Relaxed point defects in BaGeCuAgS4 (I-4)

Each is one defect in a periodic cell, named by the atoms that it adds and removes. Nearby atoms may have rearranged, and its site needn't be the most stable one. Unless it was free, the lattice is the bulk crystal's, which may come from another functional.

One S vacancy (Ag6Ba6Cu6Ge6S23, charge +2), loosely relaxed in r2SCAN:
47
Lattice="-6.5859 0 8.3032 -6.5859 0 -8.3032 -3.2929 -9.8788 -4.1516" pbc="T T T"
Ba -6.617 -6.648 -8.311
S -8.504 -4.455 -7.104
S -11.291 -8.748 -6.926
Cu -13.225 -9.876 -6.162
Cu -6.464 -9.779 -6.188
Cu -6.669 -3.319 -6.246
Ag -9.826 -6.506 -6.003
S -7.686 -1.339 -5.559
S -7.712 -7.925 -5.445
S -5.447 -5.141 -5.449
S -12.005 -5.276 -5.336
Ba -9.859 -3.306 -4.152
Ba -9.76 -9.861 -4.095
Ge -13.231 -6.68 -4.103
Ge -6.567 -6.537 -4.131
Ge -6.792 -0.219 -3.934
S -5.139 -7.747 -2.877
S -5.074 -1.014 -2.916
S -11.895 -7.868 -2.764
S -7.982 -5.454 -2.81
S -14.63 -5.556 -2.75
Cu -3.552 -6.231 -2.444
Ag -6.608 -9.87 -2.056
Cu -9.924 -6.623 -2.014
Ag -13.198 -3.344 -2.033
Ag -6.698 -3.226 -1.969
S -4.592 -4.506 -1.367
S -2.137 -1.882 -1.36
S -8.685 -8.481 -1.291
S -11.052 -4.695 -1.309
S -8.71 -1.858 -1.226
Ba -6.55 -6.564 -0.009
Ge -9.88 -3.321 -0.001
Ge -3.31 -3.244 -0.047
S -11.192 -8.691 1.265
S -8.48 -4.451 1.307
S -11.258 -2.121 1.291
S -4.625 -2.157 1.361
Ag -9.632 -0.249 1.642
Ag -9.917 -6.525 1.935
Cu -6.514 -3.392 2.147
S -7.754 -7.975 2.794
S -7.625 -1.456 2.852
Ba -9.873 -9.87 4.061
Ba -9.837 -3.256 4.108
Ge -6.527 -0.022 4.139
S -5.182 -1.194 5.468

One S vacancy (Ag6Ba6Cu6Ge6S23, charge -2), loosely relaxed in r2SCAN:
47
Lattice="-6.5859 0 8.3032 -6.5859 0 -8.3032 -3.2929 -9.8788 -4.1516" pbc="T T T"
Ge -9.628 -9.558 -8.544
Ba -6.679 -6.701 -8.283
S -8.597 -4.536 -7.023
S -11.223 -8.771 -6.94
Cu -13.2 -9.783 -6.372
Ag -9.962 -6.627 -6.391
Cu -6.717 -3.311 -6.014
S -5.437 -5.141 -5.703
S -7.807 -7.99 -5.639
S -12.083 -5.187 -5.357
S -7.685 -1.401 -5.388
Ge -6.335 -6.814 -4.192
Ba -3.392 -3.276 -4.178
Ba -3.395 -9.856 -4.055
Ge -13.27 -6.596 -4.122
Ba -9.83 -3.334 -4.143
S -7.927 -5.503 -2.92
S -5.268 -1.269 -2.856
S -11.858 -7.779 -2.844
S -14.6 -5.451 -2.73
Ag -6.758 -3.295 -2.428
Cu -9.837 -6.518 -2.092
Cu -3.419 -6.226 -2.142
Cu -3.427 -0.066 -2.135
S -4.62 -8.046 -2.032
Ag -13.157 -3.269 -1.927
Ag -6.546 -9.86 -1.806
S -8.766 -8.481 -1.332
S -11.081 -4.666 -1.253
S -4.599 -4.51 -1.288
S -8.777 -1.851 -1.345
S -2.113 -1.936 -1.276
Ba -6.48 -0.027 -0.141
Ba -6.536 -6.622 -0.009
Ge -3.332 -3.266 0.02
Ge -9.865 -3.243 -0.011
S -8.451 -4.402 1.246
S -11.301 -8.813 1.307
S -11.187 -2.007 1.31
S -4.644 -2.106 1.385
Ag -9.628 -0.11 1.675
Ag -9.934 -6.538 2.126
Cu -6.546 -3.301 2.061
S -7.864 -7.932 2.859
S -7.704 -1.462 2.883
Ge -6.59 -0.014 4.136
S -5.17 -1.131 5.43

One Ag vacancy (Ag5Ba6Cu6Ge6S24, charge -1), relaxed in r2SCAN:
47
Lattice="-6.5859 0 8.3032 -6.5859 0 -8.3032 -3.2929 -9.8788 -4.1516" pbc="T T T"
S -8.755 -8.503 -9.571
Ba -6.593 -0.016 -8.297
Ba -6.657 -6.604 -8.244
S -11.301 -8.763 -6.954
S -8.448 -4.411 -6.996
Cu -6.563 -3.267 -6.338
S -7.702 -8.019 -5.459
S -12.084 -5.128 -5.45
S -5.424 -5.199 -5.439
S -7.729 -1.404 -5.447
Ba -9.893 -9.821 -4.196
Ge -6.577 -6.63 -4.17
Ge -13.187 -6.546 -4.169
Ba -9.851 -3.386 -4.202
Ba -3.291 -3.293 -4.15
Ge -6.63 -0.007 -4.113
S -11.799 -7.709 -2.861
S -5.177 -7.742 -2.83
S -7.928 -5.465 -2.826
S -5.199 -1.158 -2.843
Cu -9.905 -0.027 -2.2
Ag -13.211 -9.815 -2.076
Cu -9.873 -6.584 -2.077
Cu -3.311 -6.572 -2.082
Ag -13.169 -3.326 -2.104
Ag -6.58 -3.297 -2.067
Cu -3.259 0 -1.995
S -8.695 -8.478 -1.304
S -11.056 -4.705 -1.297
S -4.44 -4.651 -1.279
S -8.73 -1.942 -1.319
S -2.129 -1.907 -1.336
Ge -9.865 -9.872 -0.028
Ge -9.886 -3.315 -0.016
Ge -3.256 -3.282 0.022
Ba -6.509 -6.584 0.055
S -11.225 -8.725 1.302
S -8.512 -4.467 1.289
S -11.236 -2.132 1.31
S -4.675 -2.122 1.298
Ag -9.884 -6.586 2.069
Cu -6.644 -3.258 2.147
Ag -3.27 -0.025 2.057
S -7.766 -1.341 2.808
S -7.751 -7.976 2.862
S -5.195 -1.191 5.407
S -7.996 -5.453 5.494

One Ba vacancy (Ag6Ba5Cu6Ge6S24, charge -2), loosely relaxed in r2SCAN:
47
Lattice="-6.5859 0 8.3032 -6.5859 0 -8.3032 -3.2929 -9.8788 -4.1516" pbc="T T T"
S -8.801 -8.372 -9.495
S -11.263 -8.739 -6.962
S -8.516 -4.476 -7.018
Cu -6.643 -9.833 -6.304
Ag -9.906 -6.581 -6.211
Cu -6.631 -3.332 -6.164
S -7.761 -7.935 -5.477
S -12.063 -5.261 -5.491
S -5.41 -5.163 -5.514
S -7.719 -1.476 -5.354
S -14.283 -8.094 -5.326
Ge -6.571 -6.53 -4.232
Ba -9.945 -3.345 -4.154
Ba -9.871 -9.873 -4.093
Ge -13.162 -6.592 -4.076
Ge -6.588 -0.001 -4.139
Ag -14.709 -9.598 -3.289
S -5.109 -7.687 -2.968
S -7.93 -5.446 -2.854
S -5.184 -1.163 -2.856
S -11.77 -7.743 -2.809
S -14.528 -5.403 -2.807
Cu -3.272 -6.494 -2.145
Ag -6.599 -3.29 -2.112
Cu -9.825 -0.035 -2.127
Cu -9.88 -6.61 -2.049
S -10.95 -4.691 -1.356
S -8.729 -8.485 -1.339
S -4.485 -4.653 -1.321
S -8.681 -1.919 -1.3
S -2.195 -1.81 -1.208
Ag -12.884 -1.79 -0.798
Ge -9.876 -9.877 -0.045
Ba -6.635 -6.62 0.006
Ba -13.096 -6.531 -0.033
Ge -9.819 -3.347 -0.021
Ge -3.338 -3.304 0.028
Ag -1.756 -0.284 0.806
S -11.343 -8.775 1.218
S -11.333 -2.194 1.207
S -8.473 -4.462 1.329
S -4.694 -2.181 1.349
Cu -6.594 -3.296 1.964
S -7.697 -1.402 2.815
Ag -10.154 -8.119 3.332
Ba -9.832 -3.303 4.117
S -5.11 -1.096 5.376

One Ba vacancy (Ag6Ba5Cu6Ge6S24, charge -3, atomic moments summing to 0.6 μB), loosely relaxed in r2SCAN:
47
Lattice="-6.5859 0 8.3032 -6.5859 0 -8.3032 -3.2929 -9.8788 -4.1516" pbc="T T T"
S -8.792 -8.346 -9.397
S -8.524 -4.435 -7.02
S -11.25 -8.748 -6.906
Cu -6.602 -9.85 -6.273
Ag -9.87 -6.57 -6.234
Cu -6.607 -3.286 -6.16
S -7.74 -7.933 -5.459
S -12.038 -5.249 -5.489
S -5.435 -5.156 -5.498
S -7.727 -1.493 -5.253
Ge -6.567 -6.523 -4.188
Ba -9.944 -3.356 -4.166
Ba -9.879 -9.877 -4.094
Ge -13.165 -6.602 -4.114
Ge -6.576 -0.006 -4.083
Ag -14.945 -9.549 -3.261
S -5.154 -7.673 -2.909
S -7.964 -5.422 -2.855
S -11.771 -7.722 -2.824
S -14.538 -5.427 -2.83
S -5.171 -1.165 -2.809
Cu -3.277 -6.533 -2.156
Cu -9.894 -6.569 -2.068
Ag -6.603 -3.298 -2.08
Cu -9.853 -0.026 -2.097
S -8.748 -8.467 -1.38
S -10.971 -4.662 -1.352
S -4.508 -4.701 -1.309
S -8.699 -1.923 -1.286
S -2.197 -1.863 -1.256
Ag -12.811 -1.56 -0.832
Ba -6.628 -6.656 0
Ba -13.108 -6.477 -0.033
Ge -9.824 -3.355 0.01
Ge -3.358 -3.297 -0.014
Ag -1.517 -0.353 0.845
S -11.373 -8.763 1.118
S -8.441 -4.499 1.3
S -11.269 -2.204 1.272
S -4.698 -2.177 1.329
Cu -6.577 -3.315 1.939
S -7.709 -1.429 2.779
S -7.696 -8.045 2.909
Ag -10.214 -8.373 3.301
Ge -6.595 -0.002 4.043
Ba -9.826 -3.315 4.12
S -5.085 -1.082 5.277

One Cu vacancy (Ag6Ba6Cu5Ge6S24, charge -1), loosely relaxed in r2SCAN:
47
Lattice="-6.5859 0 8.3032 -6.5859 0 -8.3032 -3.2929 -9.8788 -4.1516" pbc="T T T"
S -8.625 -8.596 -9.671
S -11.23 -8.746 -7.068
S -8.535 -4.448 -7.064
Cu -13.157 -9.803 -6.256
Ag -9.891 -6.597 -6.267
Cu -6.619 -9.869 -6.214
Cu -6.615 -3.36 -6.242
S -7.792 -7.954 -5.504
S -11.971 -5.198 -5.513
S -5.448 -5.252 -5.431
S -7.701 -1.444 -5.447
Ba -9.859 -3.303 -4.153
Ge -6.512 -0.038 -4.198
Ba -16.424 -9.861 -4.105
Ba -9.881 -9.862 -4.147
Ge -6.609 -6.652 -4.138
Ge -13.148 -6.508 -4.142
Ba -3.34 -3.347 -4.087
S -11.769 -7.719 -2.887
S -7.973 -5.454 -2.855
S -5.283 -7.831 -2.825
S -14.441 -5.314 -2.811
S -5.203 -1.161 -2.807
Ag -13.124 -3.224 -2.307
Cu -9.888 -6.576 -2.102
Ag -6.669 -3.253 -1.846
S -8.776 -8.456 -1.274
S -10.993 -4.696 -1.303
S -4.565 -4.567 -1.326
S -8.754 -1.881 -1.272
S -2.142 -1.853 -1.262
Ba -13.21 -6.58 -0.053
Ge -9.902 -9.842 0.023
Ba -6.546 -6.607 -0.043
Ge -9.88 -3.321 0.019
Ge -3.352 -3.257 -0.035
S -8.458 -4.446 1.314
S -11.285 -2.223 1.322
S -11.275 -8.715 1.356
S -4.655 -2.09 1.373
Ag -3.303 -0.012 1.826
Ag -9.879 -6.57 2.056
Cu -6.578 -3.273 2.071
Ag -9.858 -0.088 2.338
S -7.729 -7.912 2.866
S -7.759 -1.39 2.897
S -5.184 -1.122 5.451

One Ge vacancy (Ag6Ba6Cu6Ge5S24, charge -4), loosely relaxed in r2SCAN:
47
Lattice="-6.5859 0 8.3032 -6.5859 0 -8.3032 -3.2929 -9.8788 -4.1516" pbc="T T T"
S -8.651 -8.299 -9.727
Ba -6.537 -0.039 -8.034
Ag -9.566 -7.22 -7.47
S -8.571 -4.777 -7.058
S -11.462 -8.548 -6.565
Cu -6.749 -3.474 -6.333
Cu -13.351 -9.766 -6.085
S -7.86 -1.59 -5.663
S -7.693 -8.066 -5.559
S -12.021 -5.147 -5.497
S -5.458 -5.296 -5.365
Ag -4.203 -0.474 -4.916
Ba -9.777 -3.389 -4.185
Ge -6.666 -6.729 -4.14
Ge -13.056 -6.541 -4.14
Ba -3.249 -3.465 -4.004
Ag -6.991 -0.298 -3.799
S -11.694 -7.749 -2.884
S -5.368 -7.913 -2.812
S -7.966 -5.516 -2.83
S -14.221 -5.216 -2.776
S -5.001 -1.387 -2.683
Cu -3.227 -0.093 -2.273
Cu -9.842 -6.637 -2.211
Ag -12.913 -3.141 -1.924
Cu -2.829 -6.251 -1.769
S -8.747 -8.54 -1.286
S -4.436 -4.791 -1.339
S -10.934 -4.698 -1.238
S -1.95 -2.066 -1.184
S -8.868 -1.821 -1.246
Ba -12.967 -6.727 -0.07
Ba -6.582 -0.058 -0.12
Ba -6.552 -6.67 0.046
Ge -3.259 -3.439 -0.021
Ge -9.853 -3.271 0.078
S -8.472 -4.489 1.321
S -4.699 -2.28 1.252
S -11.168 -8.861 1.421
S -11.324 -2.328 1.473
Ag -3.327 -0.186 1.871
Cu -6.654 -3.282 2.196
Ag -9.957 -6.559 2.333
S -7.801 -1.41 2.856
S -7.91 -7.836 3.022
Ge -6.578 -0.082 4.131
S -5.077 -1.171 5.347

One Ge vacancy (Ag6Ba6Cu6Ge5S24, charge -3, atomic moments summing to 0.8 μB), relaxed in r2SCAN:
47
Lattice="-6.5859 0 8.3032 -6.5859 0 -8.3032 -3.2929 -9.8788 -4.1516" pbc="T T T"
Cu -9.495 -6.392 -9.906
S -8.66 -8.407 -9.61
Ba -6.518 -0.026 -8.03
Ag -9.627 -7.128 -7.261
S -8.581 -4.744 -6.996
S -11.476 -8.753 -6.855
Cu -6.761 -3.482 -6.295
Cu -13.387 -9.716 -6.088
S -7.949 -1.614 -5.743
S -7.716 -8.056 -5.547
S -12.058 -5.149 -5.483
S -5.465 -5.3 -5.404
Ge -6.663 -6.713 -4.138
Ge -13.077 -6.55 -4.118
Ba -9.828 -3.365 -4.147
Ba -3.237 -3.511 -4.006
Ag -6.74 -0.441 -4.009
S -11.679 -7.772 -2.922
S -5.324 -7.862 -2.818
S -7.966 -5.498 -2.831
S -14.288 -5.314 -2.713
S -4.894 -1.373 -2.7
Cu -9.851 -6.622 -2.247
Cu -3.191 -0.024 -2.23
Ag -12.977 -3.202 -1.925
S -8.755 -8.545 -1.31
S -4.398 -4.766 -1.303
S -10.966 -4.705 -1.242
S -8.964 -1.791 -1.213
S -1.944 -2.042 -1.146
Ba -6.604 -0.094 -0.208
Ba -12.98 -6.743 -0.054
Ba -6.569 -6.654 0.021
Ge -3.267 -3.384 0.023
Ge -9.919 -3.268 0.093
S -8.484 -4.465 1.296
S -4.734 -2.24 1.265
S -11.133 -8.81 1.442
S -11.34 -2.315 1.521
Ag -3.378 -0.093 1.912
Ag -9.915 -6.525 2.192
Cu -6.667 -3.26 2.162
S -7.837 -1.374 2.855
S -7.891 -7.847 3.006
Ag -10.335 -0.406 3.336
Ge -6.584 -0.061 4.137
S -5.138 -1.183 5.377

One interstitial S atom (Ag6Ba6Cu6Ge6S25, charge -2), loosely relaxed in r2SCAN:
49
Lattice="-6.5859 0 8.3032 -6.5859 0 -8.3032 -3.2929 -9.8788 -4.1516" pbc="T T T"
S -8.359 -8.948 -10.14
Ba -6.813 -6.727 -8.373
Ge -9.883 -9.386 -8.318
S -9.898 -7.052 -8.323
S -8.431 -4.27 -7.082
S -11.532 -9.014 -6.653
Cu -6.826 -2.837 -6.455
Cu -6.596 -9.852 -6.351
Ag -9.988 -6.787 -5.738
S -5.522 -5.206 -5.519
S -11.997 -5.172 -5.414
S -7.815 -1.091 -5.372
S -7.724 -8.016 -5.331
Ge -13.233 -6.579 -4.202
Ba -9.766 -3.254 -4.168
Ba -3.492 -3.224 -4.156
Ge -6.551 -6.573 -4.133
S -11.811 -7.741 -2.934
S -5.098 -7.696 -2.897
S -5.269 -0.89 -2.918
S -7.951 -5.47 -2.793
Cu -9.903 -6.576 -2.471
Cu -2.937 -6.963 -2.282
Cu -10.181 -0.083 -2.118
Ag -13.214 -3.405 -1.987
Ag -6.622 -9.749 -1.91
Ag -6.653 -2.984 -1.791
S -4.686 -4.384 -1.369
S -2.193 -1.896 -1.411
S -8.754 -8.496 -1.303
S -11.107 -4.838 -1.345
S -8.861 -2.034 -1.226
Ge -9.953 -3.519 0.004
Ge -3.347 -3.21 -0.038
Ba -6.616 -0.072 0.021
Ba -6.404 -6.67 0.052
S -11.297 -8.73 1.233
S -11.332 -2.3 1.24
S -8.487 -4.532 1.334
S -4.65 -2.1 1.378
Cu -6.55 -3.362 1.95
Ag -9.611 -0.322 2.051
Ag -10.017 -6.561 2.295
S -7.882 -7.907 2.805
S -7.689 -1.53 2.879
Ge -6.612 -0.026 4.12
S -8.05 -5.385 5.354
S -5.308 -1.277 5.426
Ba -6.65 -0.071 8.21

One interstitial S atom (Ag6Ba6Cu6Ge6S25, charge -1, atomic moments summing to 0.8 μB), loosely relaxed in r2SCAN:
49
Lattice="-6.5859 0 8.3032 -6.5859 0 -8.3032 -3.2929 -9.8788 -4.1516" pbc="T T T"
S -8.385 -8.928 -10.137
Ge -9.898 -9.481 -8.309
S -9.906 -7.167 -8.327
Ba -6.768 -6.713 -8.349
S -8.431 -4.299 -7.086
S -11.506 -8.97 -6.625
Cu -6.831 -2.851 -6.464
Cu -6.598 -9.845 -6.344
Ag -10.002 -6.772 -5.77
S -5.51 -5.202 -5.531
S -12.02 -5.183 -5.424
S -7.837 -1.112 -5.373
S -7.736 -7.991 -5.348
Ge -13.222 -6.596 -4.19
Ba -9.798 -3.282 -4.168
Ba -3.467 -3.232 -4.168
Ge -6.555 -6.556 -4.144
S -11.784 -7.735 -2.921
S -5.118 -7.704 -2.903
S -5.256 -0.919 -2.916
S -7.944 -5.447 -2.798
Cu -9.885 -6.563 -2.405
Cu -2.963 -6.97 -2.254
Cu -10.14 -0.094 -2.06
Ag -13.223 -3.367 -1.979
Ag -6.643 -9.768 -1.919
Ag -6.645 -3.03 -1.816
S -4.654 -4.427 -1.373
S -2.209 -1.906 -1.416
S -8.751 -8.487 -1.296
S -11.112 -4.793 -1.337
S -8.844 -1.992 -1.238
Ba -0.104 -0.079 -0.115
Ba -6.455 -6.659 0.03
Ge -9.959 -3.465 0.002
Ge -3.345 -3.231 -0.039
Ba -6.576 -0.077 0.044
S -11.296 -8.726 1.242
S -8.49 -4.506 1.308
S -11.337 -2.246 1.251
S -4.643 -2.124 1.383
Cu -6.557 -3.353 1.946
Ag -9.612 -0.272 1.985
Ag -9.996 -6.552 2.265
S -7.885 -7.921 2.823
S -7.698 -1.507 2.876
Ge -6.613 -0.017 4.123
S -8.034 -5.396 5.37
S -5.292 -1.259 5.424

One interstitial S atom (Ag6Ba6Cu6Ge6S25, charge -3, atomic moments summing to 0.7 μB), relaxed in r2SCAN:
49
Lattice="-6.5859 0 8.3032 -6.5859 0 -8.3032 -3.2929 -9.8788 -4.1516" pbc="T T T"
S -8.285 -8.899 -10.212
Ba -6.826 -6.765 -8.38
Ge -9.929 -9.356 -8.34
S -9.85 -6.938 -8.268
S -8.447 -4.334 -7.1
Cu -6.837 -2.901 -6.551
S -11.561 -8.948 -6.548
Ag -9.982 -6.798 -5.691
S -5.522 -5.21 -5.5
S -7.87 -1.21 -5.465
S -12.019 -5.15 -5.404
S -7.689 -8.042 -5.312
Ge -13.256 -6.565 -4.201
Ba -9.758 -3.26 -4.196
Ba -3.506 -3.183 -4.153
Ge -6.536 -6.59 -4.11
S -11.792 -7.703 -2.949
S -5.081 -7.692 -2.86
S -5.273 -0.918 -2.888
S -7.941 -5.46 -2.794
Cu -9.883 -6.569 -2.515
Cu -2.942 -6.951 -2.243
Cu -3.309 -0.013 -2.206
Cu -10.205 -0.042 -2.127
Ag -6.63 -9.776 -1.868
Ag -13.188 -3.411 -1.939
Ag -6.671 -2.982 -1.807
S -4.695 -4.379 -1.414
S -2.165 -1.923 -1.393
S -8.748 -8.494 -1.31
S -11.1 -4.849 -1.329
S -8.875 -2.034 -1.248
Ge -3.346 -3.253 -0.053
Ba -0.05 -0.06 -0.053
Ge -9.947 -3.511 0
Ba -6.624 -0.075 -0.001
Ba -6.354 -6.673 0.069
S -11.304 -8.747 1.241
S -11.342 -2.316 1.242
S -8.479 -4.523 1.324
S -4.669 -2.132 1.343
Cu -6.555 -3.366 1.907
Ag -9.585 -0.318 2.031
Ag -10.035 -6.535 2.384
S -7.935 -7.858 2.794
S -7.68 -1.528 2.872
Ge -6.612 -0.022 4.121
S -8.055 -5.359 5.361
S -5.297 -1.272 5.42

One interstitial Ag atom (Ag7Ba6Cu6Ge6S24, charge +1), relaxed in r2SCAN:
49
Lattice="-6.5859 0 8.3032 -6.5859 0 -8.3032 -3.2929 -9.8788 -4.1516" pbc="T T T"
S -8.667 -8.505 -9.586
S -11.236 -8.71 -7.016
S -8.467 -4.486 -6.989
Ag -9.875 -6.587 -6.277
Cu -13.156 -9.838 -6.166
Cu -6.588 -3.289 -6.208
Cu -6.55 -9.872 -6.066
S -12.007 -5.166 -5.463
S -7.738 -7.977 -5.389
S -5.419 -5.188 -5.446
S -7.73 -1.376 -5.416
Ba -16.322 -9.873 -4.142
Ge -6.548 -6.558 -4.13
Ge -13.131 -6.55 -4.132
Ba -9.836 -3.417 -4.119
Ba -3.267 -3.296 -4.12
Ge -6.519 -0.013 -4.136
Ag -6.572 -9.87 -3.308
S -5.158 -7.756 -2.864
S -11.73 -7.705 -2.846
S -14.523 -5.428 -2.818
S -7.902 -5.427 -2.775
S -5.179 -1.157 -2.793
Cu -3.248 -6.609 -2.066
Cu -9.857 -6.538 -2.065
Ag -6.576 -3.26 -2.13
Ag -13.138 -9.858 -2.029
Ag -13.141 -3.307 -2.038
S -8.708 -8.469 -1.264
S -11.033 -4.67 -1.268
S -4.402 -4.692 -1.328
S -8.752 -1.899 -1.294
S -2.076 -1.906 -1.252
Ge -9.9 -9.852 0.014
Ba -13.127 -6.604 0.02
Ba -6.566 -6.467 0.025
Ge -9.896 -3.274 0.03
Ge -3.258 -3.343 -0.001
Ba -6.662 -0.015 0.018
S -8.493 -4.411 1.326
S -4.627 -2.143 1.294
S -11.213 -8.721 1.392
S -11.249 -2.14 1.378
Ag -9.849 -6.555 2.063
Cu -6.584 -3.254 2.083
S -7.69 -7.922 2.848
S -7.744 -1.362 2.865
Ag -3.308 -0.023 3.618
S -5.154 -1.155 5.402

One interstitial Ba atom (Ag6Ba7Cu6Ge6S24, charge +2), loosely relaxed in r2SCAN:
49
Lattice="-6.5859 0 8.3032 -6.5859 0 -8.3032 -3.2929 -9.8788 -4.1516" pbc="T T T"
S -8.672 -8.536 -9.59
Ba -6.55 -6.616 -8.25
S -11.251 -8.754 -7.09
S -8.447 -4.507 -6.886
Cu -6.383 -3.475 -6.257
Cu -13.148 -9.837 -6.181
Ag -9.974 -6.592 -6.13
S -5.343 -5.324 -5.469
S -12.026 -5.11 -5.447
S -7.859 -7.884 -5.274
S -7.439 -1.687 -5.288
Ge -6.55 -6.559 -4.07
Ge -13.17 -6.511 -4.134
Ge -6.453 -0.073 -4.118
Ba -10.166 -9.804 -4.048
Ba -9.83 -3.482 -4.041
S -5.088 -7.734 -2.859
S -11.792 -7.59 -2.805
S -14.546 -5.411 -2.802
Cu -3.055 -0.297 -2.836
S -7.842 -5.393 -2.685
S -5.1 -1.142 -2.719
Cu -3.25 -6.558 -2.174
Cu -9.938 -6.361 -2.093
Ag -6.504 -3.252 -2.033
Ag -13.1 -3.333 -1.928
S -8.712 -1.897 -1.351
S -4.369 -4.698 -1.295
Ba -6.535 -9.857 -1.221
S -11.053 -4.593 -1.216
S -1.974 -2.005 -1.246
S -8.952 -8.166 -1.133
Ag -3.677 -0.203 -0.321
Ge -3.179 -3.409 0.031
Ge -9.841 -3.215 0.032
Ba -12.987 -0.011 0.022
Ge -9.908 -9.753 0.08
Ba -6.555 -6.365 0.108
S -4.624 -2.12 1.212
S -8.449 -4.331 1.345
S -11.2 -2.124 1.367
S -11.27 -8.747 1.489
Cu -6.548 -3.172 2.011
Ag -9.746 -6.521 2.257
Ag -9.879 -0.064 2.54
S -7.684 -7.915 2.833
S -7.718 -1.314 2.939
Ba -9.876 -3.379 4.144
S -5.093 -1.082 5.345

One interstitial Cu atom (Ag6Ba6Cu7Ge6S24, charge +1), relaxed in r2SCAN:
49
Lattice="-6.5859 0 8.3032 -6.5859 0 -8.3032 -3.2929 -9.8788 -4.1516" pbc="T T T"
S -8.713 -8.533 -9.621
Ba -6.588 -0.032 -8.293
S -11.256 -8.759 -7.012
S -8.467 -4.493 -7.041
Ag -9.874 -6.602 -6.319
Cu -6.608 -3.337 -6.253
Cu -6.545 -9.868 -6.21
Cu -13.161 -9.829 -5.841
S -12.091 -5.24 -5.535
S -7.746 -7.994 -5.447
S -5.436 -5.214 -5.444
S -7.826 -1.38 -5.33
Ge -13.208 -6.586 -4.155
Ge -6.586 -6.599 -4.154
Ba -9.93 -3.553 -4.193
Ge -6.503 -0.031 -4.123
Cu -9.486 -0.422 -4.046
S -5.212 -7.787 -2.864
S -11.77 -7.717 -2.898
S -14.587 -5.484 -2.821
S -7.932 -5.442 -2.798
S -5.167 -1.189 -2.794
Ag -6.76 -9.795 -2.448
Ag -13.117 -9.877 -2.149
Cu -3.315 -6.628 -2.054
Cu -9.924 -6.518 -2.108
Ag -6.597 -3.296 -2.144
Ag -13.255 -3.407 -1.82
S -8.78 -8.416 -1.393
S -4.45 -4.713 -1.314
S -11.109 -4.643 -1.303
S -2.088 -1.939 -1.326
S -8.765 -1.92 -1.249
Ge -9.816 -9.865 -0.074
Ba -13.13 -6.686 0.01
Ba -6.615 -6.592 -0.013
Ge -9.947 -3.292 0.035
Ge -3.271 -3.338 -0.039
Ba -6.613 -0.035 -0.006
S -11.17 -8.793 1.34
S -8.54 -4.465 1.29
S -4.626 -2.168 1.28
S -11.298 -2.144 1.387
Ag -9.921 -6.579 2.001
Cu -6.599 -3.293 2.064
S -7.712 -1.402 2.843
S -7.784 -7.978 2.875
Ba -9.851 -3.335 4.16
S -4.919 -1.072 5.198

One interstitial Ge atom (Ag6Ba6Cu6Ge7S24, charge +2), relaxed in r2SCAN:
49
Lattice="-6.5859 0 8.3032 -6.5859 0 -8.3032 -3.2929 -9.8788 -4.1516" pbc="T T T"
S -8.699 -8.552 -9.573
Ba -6.549 -6.68 -8.252
S -11.259 -8.733 -7.076
S -8.446 -4.536 -6.918
Cu -13.16 -9.816 -6.396
Ag -9.883 -6.627 -6.216
Cu -6.49 -3.408 -6.226
S -12.041 -5.205 -5.468
S -5.39 -5.299 -5.391
S -7.764 -8.041 -5.332
S -7.687 -1.517 -5.345
Ge -13.193 -6.586 -4.147
Ge -6.583 -6.615 -4.064
Ba -9.886 -3.508 -4.081
Ba -3.286 -3.313 -4.097
Ge -6.499 -0.083 -4.117
S -11.792 -7.724 -2.855
S -5.239 -7.846 -2.738
S -7.915 -5.449 -2.73
S -5.18 -1.18 -2.72
Ag -6.62 -3.285 -2.086
Cu -3.243 -0.045 -2.078
Cu -3.297 -6.621 -1.971
Cu -9.969 -6.526 -2.045
Ag -13.254 -3.454 -1.802
S -8.811 -8.396 -1.288
S -11.094 -4.653 -1.254
S -4.415 -4.697 -1.254
S -8.794 -1.915 -1.325
S -2.049 -1.958 -1.208
Ge -9.922 -9.836 -0.015
Ge -9.922 -3.262 0.034
Ba -6.743 -0.058 0.046
Ba -13.038 -0.007 0.031
Ba -6.622 -6.463 0.061
Ge -3.226 -3.379 0.069
Ag -3.375 -0.002 0.613
S -8.522 -4.391 1.332
S -11.227 -8.782 1.421
S -11.274 -2.151 1.398
S -4.576 -2.132 1.377
Cu -6.596 -3.286 2.108
Ag -9.828 -6.555 2.174
Ag -9.847 -0.004 2.222
S -7.736 -7.959 2.819
S -7.75 -1.388 2.875
Ge -3.251 -0.047 3.378
S -5.069 -1.132 5.243
S -8.008 -5.492 5.478

One interstitial Ge atom (Ag6Ba6Cu6Ge7S24, charge +1, atomic moments summing to 0.6 μB), relaxed in r2SCAN:
49
Lattice="-6.5859 0 8.3032 -6.5859 0 -8.3032 -3.2929 -9.8788 -4.1516" pbc="T T T"
S -8.707 -8.508 -9.518
Ba -6.563 -6.539 -8.241
Cu -6.639 -9.795 -6.873
S -11.241 -8.75 -6.914
S -8.48 -4.507 -6.829
Cu -13.173 -9.862 -6.282
Cu -6.48 -3.391 -6.229
Ag -9.917 -6.609 -6.109
S -7.751 -7.965 -5.355
S -5.391 -5.283 -5.367
S -7.635 -1.461 -5.414
S -12.012 -5.228 -5.34
Ge -13.2 -6.601 -4.064
Ba -3.302 -3.357 -4.067
Ba -9.867 -3.31 -4.056
Ge -6.579 -0.022 -4.083
Ge -6.588 -6.587 -4.028
S -14.544 -5.416 -2.754
S -5.188 -1.169 -2.772
S -11.846 -7.753 -2.747
S -5.145 -7.704 -2.68
S -7.977 -5.465 -2.725
Cu -9.986 -6.549 -2.086
Cu -3.23 -6.557 -1.99
Ag -13.094 -3.312 -1.951
Ag -6.609 -3.38 -1.807
Ge -6.462 -9.749 -1.71
S -8.819 -8.422 -1.267
S -8.712 -1.939 -1.257
S -11.031 -4.665 -1.242
S -4.464 -4.73 -1.19
S -2.067 -2.072 -1.199
Ag -3.379 -0.169 -0.105
Ba -6.608 -6.615 0.134
Ge -3.278 -3.41 0.13
Ge -9.864 -3.302 0.072
Ba -13.072 -0.032 0.082
Ba -6.728 -0.004 0.114
S -11.264 -8.766 1.358
S -8.513 -4.479 1.384
S -11.23 -2.166 1.4
S -4.719 -2.243 1.388
Cu -6.596 -3.404 2.069
Ag -9.856 -6.616 2.237
Ag -9.866 -0.034 2.529
S -7.755 -7.978 2.918
S -7.723 -1.431 2.915
Ge -6.571 -0.018 4.184
S -5.178 -1.145 5.495
